Relaxed structures: amorphous Ge25Sb13Ga11Te51

A learned potential made each cell by melting and quenching, and set its density. DFT then relaxed only the atoms.

A cell of the glass (Ga9Ge20Sb11Te41), relaxed in r2SCAN-D3:
81
Lattice="13.7673 0 0 0 13.7673 0 0 0 13.7673" pbc="T T T"
Ga 12.028 5.124 0.228
Te 5.521 13.241 0.22
Te 9.657 13.2 0.621
Ga 11.173 1.597 0.719
Ge 0.286 3.707 0.763
Ga 9.229 8.028 0.777
Ge 8.684 4.559 0.967
Te 0.407 8.126 1.013
Sb 11.766 11.265 1.032
Sb 4.328 5.931 1.696
Te 7.469 2.579 2.279
Te 10.491 6.058 2.276
Te 8.056 9.888 2.28
Te 2.303 13.406 2.386
Sb 4.278 3.187 2.634
Te 3.791 9.408 2.557
Ge 13.683 12.517 2.657
Te 11.299 2.639 3.126
Te 1.344 3.707 3.236
Ge 2.038 6.522 3.2
Te 6.346 6.277 3.608
Sb 10.741 10.161 3.654
Te 5.862 13.291 3.732
Ga 5.998 8.947 3.844
Ga 3.714 11.715 3.768
Ge 12.319 0.408 3.931
Te 10.083 12.796 4.607
Te 13.736 10.769 4.655
Ge 8.11 3.546 4.76
Te 12.856 7.014 4.915
Sb 5.442 4.035 5.271
Te 8.841 7.895 5.624
Te 0.349 0.999 5.729
Te 2.97 7.087 5.834
Sb 11.734 4.58 5.955
Sb 6.651 9.836 6.25
Ga 5.2 13.335 6.223
Te 3.695 11.164 6.386
Ge 8.295 1.944 6.731
Ge 2.87 4.527 6.706
Ge 13.464 12.479 6.732
Ge 0.589 7.304 7.12
Te 3.44 1.347 7.156
Ge 11.004 12.848 7.23
Ge 0.238 4.677 7.402
Te 10.74 1.686 7.66
Te 7.392 13.446 7.651
Sb 5.83 7.542 7.757
Ge 9.761 7.718 8.005
Te 7.387 3.921 8.233
Te 11.788 9.261 8.376
Te 11.05 5.494 8.567
Sb 1.084 11.552 8.837
Ge 3.058 13.454 9.191
Te 3.79 4.816 9.277
Ga 10.767 11.459 9.269
Ge 5.359 2.535 9.363
Te 13.566 3.103 9.41
Te 3.841 8.806 9.398
Te 7.845 7.979 9.713
Te 5.495 12.507 10.012
Te 12.773 12.819 10.361
Ga 1.963 3.526 10.681
Te 0.377 7.473 10.811
Te 8.734 11.367 10.812
Te 2.502 1.01 11.391
Ge 9.51 0.008 11.645
Ga 7.004 0.443 11.929
Sb 4.372 7.498 11.871
Te 6.189 3.032 12.155
Ge 4.501 11.524 12.29
Te 1.933 11.159 12.422
Ge 1.945 8.523 12.615
Sb 10.803 9.29 12.778
Te 10.224 3.447 12.854
Ge 12.531 7.262 12.851
Te 2.25 4.637 13.046
Te 5.923 9.472 12.992
Te 7.586 6.399 13.292
Ge 4.088 1.941 13.499
Te 13.613 1.261 13.716

A cell of the glass (Ga8Ge20Sb10Te40), relaxed in r2SCAN-D3:
78
Lattice="13.6015 0 0 0 13.6015 0 0 0 13.6015" pbc="T T T"
Ga 3.608 6.076 0.022
Ge 7.75 12.505 0.096
Te 6.324 6.302 0.168
Te 5.789 10.679 0.187
Te 0.465 13.24 0.383
Te 6.544 2.888 0.655
Te 13.112 8.512 0.688
Ge 11.41 13.03 0.903
Te 9.55 5.373 1.307
Te 9.501 9.367 1.502
Ge 2.782 3.457 1.787
Sb 12.325 5.808 1.8
Sb 9.117 2.499 1.855
Te 0.059 2.617 2.28
Te 2.649 6.112 2.457
Te 3.233 9.747 2.567
Te 7.508 13.175 2.652
Te 3.709 0.543 3.024
Ge 0.843 0.088 3.128
Ge 12.712 9.574 3.282
Ga 9.26 11.358 3.453
Te 11.369 12.997 3.474
Te 6.662 7.689 3.682
Ga 3.763 11.759 4.179
Ge 8.722 5.857 4.329
Ge 1.363 9.314 4.349
Te 11.687 7.366 4.375
Ge 13.165 3.645 4.657
Te 6.852 3.776 4.69
Sb 3.284 2.764 4.84
Te 10.585 3.115 5.017
Sb 4.851 6.07 5.027
Ga 13.425 5.941 5.745
Te 5.786 11.084 5.729
Te 9.289 10.209 5.781
Te 1.615 11.567 5.769
Te 0.883 1.789 6.093
Te 1.964 7.403 6.072
Te 7.396 0.315 6.596
Te 12.048 13.101 7.037
Ga 4.469 2.495 7.238
Ga 9.561 12.372 7.213
Ge 6.928 3.073 7.316
Te 9.094 6.493 7.296
Te 5.245 7.233 7.725
Sb 10.25 3.835 7.825
Sb 3.943 11.075 7.76
Ge 12.658 5.019 7.92
Te 11.874 8.963 8.137
Ge 0.718 3.285 8.429
Te 3.546 0.294 8.525
Ge 6.98 5.491 8.452
Te 3.108 4.267 8.611
Sb 0.799 9.955 8.853
Ga 6.14 0.033 8.96
Ge 11.265 1.123 8.957
Ge 12.418 6.791 9.635
Te 6.332 11.155 9.708
Te 9.583 12.639 9.991
Te 1.375 7.431 10.135
Te 0.008 1.557 10.237
Te 7.193 1.877 10.419
Te 8.308 8.325 10.948
Sb 13.5 11.698 10.917
Ge 7.442 5.82 11.029
Sb 10.946 10.318 10.975
Te 9.749 4.47 11.125
Ge 4.244 11.147 11.593
Ge 11.167 6.639 11.872
Te 3.993 0.03 12.569
Te 13.258 4.965 12.596
Ge 6.461 0.814 12.69
Te 3.22 3.713 12.667
Ge 1.332 7.008 12.853
Te 10.543 1.527 13.219
Sb 1.384 10.687 13.15
Ga 7.413 8.692 13.368
Ge 10.016 11.323 13.385

A cell of the glass (Ga9Ge20Sb11Te41), relaxed in r2SCAN-D3:
81
Lattice="13.7673 0 0 0 13.7673 0 0 0 13.7673" pbc="T T T"
Sb 4.848 11.296 0.045
Te 12.767 13.664 0.108
Te 5.051 3.777 0.605
Te 1.111 3.543 0.664
Te 8.991 1.943 0.936
Ge 12.253 2.381 1.189
Te 7.345 7.074 1.231
Te 11.088 9.112 1.309
Te 7.467 12.194 1.642
Te 3.015 13.701 1.736
Te 1.249 10.136 2.085
Ga 4.257 2.136 2.461
Ge 6.579 4.851 2.45
Ga 9.307 7.757 2.715
Ge 13.195 8.507 2.923
Ge 0.375 13.29 2.931
Sb 13.483 5.775 3.202
Sb 8.316 3.061 3.459
Te 10.569 5.526 3.504
Te 13.49 2.076 3.643
Te 4.218 7.629 3.659
Te 6.124 1.227 4.115
Te 10.587 13.17 4.154
Te 2.974 3.657 4.265
Ge 5.105 5.299 4.377
Sb 8.024 11.977 4.402
Te 8.618 9.075 4.922
Ge 1.869 9.989 4.899
Ga 5.921 8.825 5.234
Te 12.42 9.496 5.265
Te 4.673 11.138 5.399
Te 1.026 12.462 5.533
Te 0.262 5.865 5.888
Ge 9.675 6.408 5.901
Ga 4.195 1.873 5.988
Ge 6.355 5.276 6.557
Ge 8.767 4.185 6.712
Ge 11.929 7.294 6.652
Ge 3.244 7.05 6.767
Sb 11.623 12.731 6.765
Te 11.46 3.334 6.892
Ga 2.651 0.236 6.962
Te 7.822 1.18 7.521
Te 0.542 1.74 7.519
Ge 4.818 3.671 7.613
Te 5.821 7.655 7.637
Ge 10.458 1.138 7.877
Te 1.957 9.21 7.856
Ge 4.455 10.523 8.103
Te 9.491 11.211 8.093
Ge 7.086 12.549 8.475
Te 2.662 4.976 8.577
Te 3.569 12.824 9.076
Ge 12.249 7.15 9.213
Te 8.789 4.97 9.403
Sb 11.599 4.456 9.683
Te 13.512 11.744 9.665
Ga 13.612 0.658 9.779
Te 5.386 2.798 10.08
Sb 0.952 7.735 10.231
Ga 10.988 11.266 10.305
Te 11.087 1.213 10.47
Ge 8.161 2.61 10.627
Te 10.566 8.565 10.744
Ge 3.786 4.781 10.984
Ge 7.311 12.649 11.039
Te 1.972 1.361 11.211
Te 5.304 6.791 11.565
Sb 1.199 4.12 11.673
Te 2.973 10.183 11.768
Te 6.49 10.158 11.766
Sb 0.19 9.848 12.127
Te 9.687 12.323 12.379
Te 5.751 0.126 12.65
Te 10.983 4.847 12.83
Sb 8.221 4.048 13.041
Ga 11.455 7.391 13.007
Te 0.266 7.063 13.249
Sb 3.915 8.173 13.592
Ga 1.328 0.991 13.751
Ge 8.486 10.234 13.752

A cell of the glass (Ga9Ge20Sb11Te42), relaxed in r2SCAN-D3:
82
Lattice="13.8322 0 0 0 13.8322 0 0 0 13.8322" pbc="T T T"
Te 11.77 7.049 0.024
Ga 3.151 11.745 0.502
Ga 8.257 1.206 0.911
Sb 12.774 2.436 0.889
Te 7.906 8.291 0.876
Te 1.601 9.55 0.907
Sb 10.376 9.673 1.022
Ga 3.92 8.332 1.184
Te 5.563 12.139 1.388
Te 1.619 13.532 1.688
Sb 1.647 2.837 1.84
Te 1.013 5.806 1.808
Te 8.838 12.656 1.823
Te 4.91 4.204 2.119
Ge 10.31 6.026 2.154
Sb 5.877 9.617 2.485
Ge 3.466 6.35 2.612
Te 8.449 3.068 2.742
Ge 10.916 0.124 2.99
Te 12.458 11.72 2.992
Te 11.807 3.831 3.206
Te 11.86 7.98 3.47
Ge 13.773 5.291 4.218
Ge 2.03 12.602 4.222
Sb 10.339 10.305 4.359
Te 3.861 10.729 4.707
Sb 5.815 12.833 4.995
Ga 8.711 2.128 5.193
Ge 3.044 6.472 5.185
Te 7.543 8.628 5.189
Sb 6.719 5.773 5.262
Te 3.487 0.723 5.368
Te 13.682 0.981 5.376
Ge 13.72 12.106 5.5
Te 9.599 13.454 5.506
Te 1.253 8.494 5.636
Te 1.815 4.228 5.675
Sb 12.596 7.068 6.027
Te 6.395 2.814 6.341
Sb 9.03 6.764 6.667
Te 10.643 3.237 6.801
Ge 11.643 0.736 7.015
Ge 4.775 6.527 7.025
Te 11.347 9.972 6.967
Te 6.113 12.612 7.808
Ga 3.636 13.4 7.879
Ga 2.119 9.507 8.035
Ge 8.168 3.929 8.105
Te 4.743 8.92 8.26
Te 1.466 12.02 8.275
Ge 8.83 10.156 8.865
Te 3.67 5.162 8.984
Ge 12.283 13.156 9.116
Te 7.835 6.734 9.274
Te 9.45 12.949 9.355
Te 3.636 1.441 9.84
Te 13.217 1.691 10.083
Te 7.356 2.434 10.215
Ga 3.548 7.456 10.237
Te 1.018 8.298 10.232
Te 10.951 9.136 10.292
Te 11.264 4.631 10.637
Ge 5.85 0.174 11.036
Te 6.887 10.457 10.999
Ge 6.239 4.827 11.435
Sb 1.538 0.627 11.58
Ga 9.368 3.198 11.757
Ge 9.795 6.748 11.768
Te 3.459 11.517 11.753
Te 1.264 4.883 11.861
Ge 7.296 8.058 12.002
Ga 1.191 10.27 12.079
Sb 8.721 12.508 12.102
Ge 10.721 10.679 12.39
Te 13.014 11.946 12.356
Te 4.686 7.278 12.648
Te 10.275 1.128 12.98
Ge 12.727 4.616 12.989
Ge 2.336 2.85 13.069
Ge 4.733 3.663 13.279
Te 8.196 4.833 13.4
Te 5.726 1.191 13.63

A cell of the glass (Ga9Ge20Sb9Te40), relaxed in r2SCAN-D3:
78
Lattice="13.587 0 0 0 13.587 0 0 0 13.587" pbc="T T T"
Ge 2.758 10.444 0.06
Te 12.681 12.714 0.103
Ge 3.57 12.921 0.062
Ga 0.442 4.046 0.23
Te 1.879 6.382 0.286
Ge 11.767 4.978 0.549
Ge 11.922 7.601 0.545
Te 5.159 9.379 0.472
Te 10.285 2.548 0.566
Te 9.64 8.755 0.722
Sb 6.39 13.431 1.114
Ge 3.694 1.594 1.61
Ge 1.482 2.656 1.998
Te 1.274 10.09 2.213
Sb 13.074 0.854 2.388
Ge 0.051 7.34 2.457
Ge 7.704 1.636 2.739
Te 4.316 6.972 2.756
Te 5.591 3.216 2.863
Te 12.165 5.076 3.186
Ga 9.275 8.093 3.183
Te 10.159 12.433 3.193
Ge 1.134 12.478 3.261
Te 3.628 13.116 3.365
Te 8.465 5.649 3.701
Sb 1.114 3.831 4.42
Ga 6.343 6.97 4.38
Te 7.354 9.508 4.393
Te 11.361 8.518 4.683
Ge 2.879 6.311 4.828
Ga 11.442 11.105 5.002
Te 6.779 0.166 5.274
Ga 9.393 -0.001 5.423
Ge 13.202 1.441 5.381
Te 10.614 2.375 5.351
Te 1.455 8.285 5.619
Te 0.246 12.027 5.73
Te 3.227 2.308 5.899
Sb 5.917 3.272 5.975
Te 5.027 6.07 6.556
Sb 13.164 5.911 6.682
Sb 8.884 9.236 6.863
Te 10.134 11.867 7.3
Te 3.548 12.361 7.3
Te 8.646 5.98 7.56
Sb 11.242 3.758 7.927
Te 6.217 9.694 7.941
Sb 6.235 12.618 7.951
Te 13.417 1.745 8.089
Te 12.541 8.172 8.216
Ge 2.214 2.948 8.266
Te 1.585 5.411 8.592
Te 6.29 2.671 8.909
Ge 10.457 7.107 9.286
Ge 7.022 5.235 9.586
Ga 2.898 11.193 9.584
Te 2.908 8.572 9.963
Ge 3.807 2.029 10.052
Te 0.526 12.072 10.167
Te 10.124 0.737 10.397
Ga 7.012 8.987 10.366
Te 9.572 9.271 10.387
Te 11.244 5.199 10.897
Te 4.671 12.479 11.119
Ga 8.691 4.716 11.269
Sb 5.541 6.95 11.269
Te 3.579 4.3 11.406
Te 0.479 2.366 11.688
Ge 8.851 2.399 11.921
Te 12.683 8.99 12.075
Ge 6.335 10.638 12.078
Ga 11.768 1.221 12.335
Ge 1.659 8.6 12.322
Ge 1.311 13.354 12.316
Te 6.368 1.716 12.487
Te 8.252 12.009 13.221
Te 7.363 5.808 13.303
Ge 5.272 3.95 13.508

A cell of the glass (Ga9Ge20Sb11Te41), relaxed in r2SCAN-D3:
81
Lattice="13.7673 0 0 0 13.7673 0 0 0 13.7673" pbc="T T T"
Ge 1.894 1.23 0.136
Ga 8.489 10.405 0.553
Te 4.497 6.878 0.739
Ge 1.427 7.598 0.72
Te 1.766 12.538 1.026
Ge 9.165 6.365 1.064
Te 12.408 7.936 1.396
Ge 12.349 5.356 1.729
Te 7.081 4.682 1.818
Ge 11.722 12.755 1.781
Sb 5.709 0.922 1.859
Te 9.012 12.568 2.036
Ga 0.798 2.243 2.092
Ge 9.125 2.926 2.307
Te 8.523 8.588 2.383
Te 1.043 4.843 2.49
Sb 4.12 3.22 2.575
Te 12.079 1.481 2.679
Sb 4.884 8.776 2.718
Te 2.045 9.391 2.714
Sb 3.663 12.981 3.04
Sb 12.363 10.794 3.506
Te 10.534 4.933 3.631
Ga 5.593 4.809 4.09
Te 2.402 1.517 4.168
Sb 7.8 1.526 4.321
Ga 9.888 11.437 4.339
Ge 4.502 6.948 4.652
Sb 1.773 7.296 4.943
Ga 12.335 0.594 5.183
Te 0.027 12.233 5.395
Te 5.974 10.666 5.621
Te 12.155 8.252 5.749
Te 9.815 13.764 5.814
Ge 8.597 9.915 5.886
Te 6.796 3.586 6.033
Te 8.189 7.306 6.002
Ge 11.134 4.01 6.213
Te 13.312 2.579 6.53
Ge 5.368 8.141 6.666
Te 2.528 9.397 6.699
Ge 12.459 5.995 7.134
Te 1.335 5.676 7.455
Ge 4.976 11.994 7.766
Te 2.65 13.168 7.881
Te 6.729 0.145 7.97
Ge 11.565 9.302 8.141
Te 3.192 2.948 8.412
Te 9.246 10.532 8.357
Te 8.988 4.026 8.464
Ge 0.965 8.182 8.527
Ge 8.591 6.837 8.787
Te 5.759 6.052 8.897
Ge 5.334 1.824 9.401
Te 13.286 10.894 9.438
Te 10.728 0.363 9.451
Te 11.706 7.027 9.531
Te 4.961 10.239 9.846
Sb 11.084 3.053 10.184
Sb 6.791 3.786 10.582
Ge 2.272 7.629 10.605
Ge 2.258 12.82 10.59
Ge 4.782 7.69 10.735
Ga 2.429 3.573 10.828
Ge 6.872 11.724 11.171
Te 4.718 0.072 11.329
Te 0.924 1.408 11.435
Te 0.941 5.589 11.578
Ga 10.196 13.028 11.744
Te 9.466 10.407 11.85
Sb 12.67 9.627 11.852
Te 8.443 7.002 12.272
Te 1.812 9.508 12.415
Te 4.476 3.974 12.469
Sb 9.431 3.434 12.552
Ga 6.106 8.023 12.812
Te 8.444 0.808 12.878
Te 12.533 12.472 13.058
Te 12.14 3.801 13.379
Ga 4.274 1.559 13.505
Te 5.927 10.644 13.514
